Relaxed structures: P2/c YTaO4(001) on R-3c Ga2O3(01-12)

1 cell of YTaO4(001) on 1 of Ga2O3(01-12), with [100] along [2-1-10]; the film is strained by −2.1% and −2.4% in the plane and +1.8% along its normal. The learned potential PET-MAD placed the film on the substrate, for up to three pairs of terminations. DFT then relaxed up to 6 Å on each side of the interface, with the rest of the substrate held and the rest of the film rigid, and the same atoms of each slab alone.

The interface (20 Ga, 58 O, 7 Ta and 7 Y atoms), relaxed in r2SCAN+rVV10:
92
Lattice="4.9855 0 0 0 5.3197 0 0 0 50.4" pbc="T T F"
O 1.763 0.865 7.123
O 0.734 3.525 7.124
Ga 2.32 2.64 7.548
Ga 0.178 5.299 7.548
O 4.029 1.434 8.112
O 3.454 4.095 8.112
Ga 2.539 0.275 8.924
Ga 4.943 2.933 8.924
O 1.713 2.186 9.355
O 0.785 4.846 9.355
O 3.261 0.429 10.709
O 4.22 3.087 10.708
Ga 2.491 2.326 11.08
Ga 0.003 4.985 11.078
O 0.98 1.133 11.837
O 1.513 3.793 11.837
Ga 0 2.605 12.601
Ga 2.493 5.265 12.601
O 3.249 1.842 12.939
O 4.229 4.502 12.939
O 1.736 0.101 14.366
O 0.756 2.76 14.366
Ga 2.493 1.997 14.704
Ga 0 4.657 14.704
O 4.005 0.809 15.468
O 3.473 3.469 15.468
Ga 0 2.281 16.232
Ga 2.493 4.941 16.232
O 1.736 1.518 16.57
O 0.756 4.178 16.57
O 4.229 2.437 17.997
O 3.249 5.097 17.997
Ga 2.493 1.674 18.335
Ga 0 4.333 18.335
O 0.976 0.486 19.088
O 1.511 3.141 19.092
Ga 2.496 4.608 19.839
Ga 4.982 1.953 19.863
O 3.25 1.186 20.194
O 4.229 3.849 20.209
O 0.767 2.095 21.619
O 1.716 4.768 21.583
Ga 2.487 1.313 21.963
Ga 4.966 4.037 21.982
O 3.955 0.156 22.746
O 3.447 2.78 22.709
Ga 0.033 1.713 23.449
Ga 2.446 4.267 23.39
O 0.696 3.551 23.825
O 1.636 0.747 23.908
O 4.372 1.416 25.249
O 2.923 3.933 25.236
Y 0.916 5.108 25.866
Ta 3.414 2.537 26.379
O 1.909 1.532 26.887
O 4.689 3.635 27.349
O 2.244 4.03 27.721
O 4.395 1.001 27.868
Y 0.991 2.445 28.837
Ta 3.491 4.955 28.814
O 2.309 0.79 29.666
O 4.794 4.183 30.031
O 2.433 3.55 30.308
O 4.888 1.592 30.675
Ta 3.734 2.774 31.509
Y 1.241 5.24 31.508
O 2.578 1.591 32.342
O 0.065 3.507 32.768
O 2.71 4.165 32.926
O 0.199 0.759 33.352
Y 1.534 2.434 34.186
Ta 4.025 4.901 34.185
O 2.871 0.764 35.019
O 0.356 4.166 35.445
O 3.003 3.509 35.602
O 0.49 1.592 36.028
Ta 4.321 2.774 36.863
Y 1.828 5.24 36.861
O 3.165 1.591 37.696
O 0.641 3.568 38.055
O 3.268 4.15 38.346
O 0.724 0.841 38.688
Ta 4.585 4.96 39.534
Y 2.083 2.454 39.551
O 3.466 0.841 40.434
O 0.895 4.107 40.628
O 3.448 3.599 41.15
O 1.061 1.526 41.446
Ta 4.738 2.63 42.229
Y 2.243 5.215 42.226
O 3.673 1.455 43.16
O 0.662 3.843 43.271

The strained slab of P2/c YTaO4(001) alone (28 O, 7 Ta and 7 Y atoms), relaxed in r2SCAN+rVV10:
42
Lattice="4.9855 0 0 0 5.3197 0 0 0 32" pbc="T T F"
O 2.413 3.854 6.93
O 4.375 1.483 7.045
Y 0.808 5.222 7.949
Ta 3.3 2.642 7.987
O 1.989 1.517 8.744
O 4.606 3.612 9.056
O 2.175 4.091 9.555
O 4.564 0.856 9.749
Y 0.975 2.455 10.637
Ta 3.463 4.953 10.655
O 2.336 0.837 11.498
O 4.785 4.154 11.842
O 2.422 3.568 12.128
O 4.883 1.592 12.491
Ta 3.729 2.774 13.325
Y 1.236 5.24 13.324
O 2.574 1.591 14.158
O 0.06 3.507 14.584
O 2.705 4.165 14.742
O 0.195 0.759 15.168
Y 1.529 2.434 16.002
Ta 4.02 4.901 16.001
O 2.867 0.764 16.835
O 0.351 4.166 17.261
O 2.998 3.509 17.419
O 0.485 1.592 17.844
Ta 4.316 2.774 18.679
Y 1.823 5.24 18.677
O 3.161 1.591 19.512
O 0.636 3.568 19.871
O 3.263 4.149 20.162
O 0.719 0.841 20.503
Y 2.079 2.454 21.367
Ta 4.58 4.96 21.35
O 3.461 0.84 22.25
O 0.89 4.107 22.444
O 3.443 3.599 22.966
O 1.056 1.526 23.262
Ta 4.734 2.629 24.045
Y 2.238 5.214 24.042
O 3.668 1.455 24.976
O 0.657 3.842 25.087
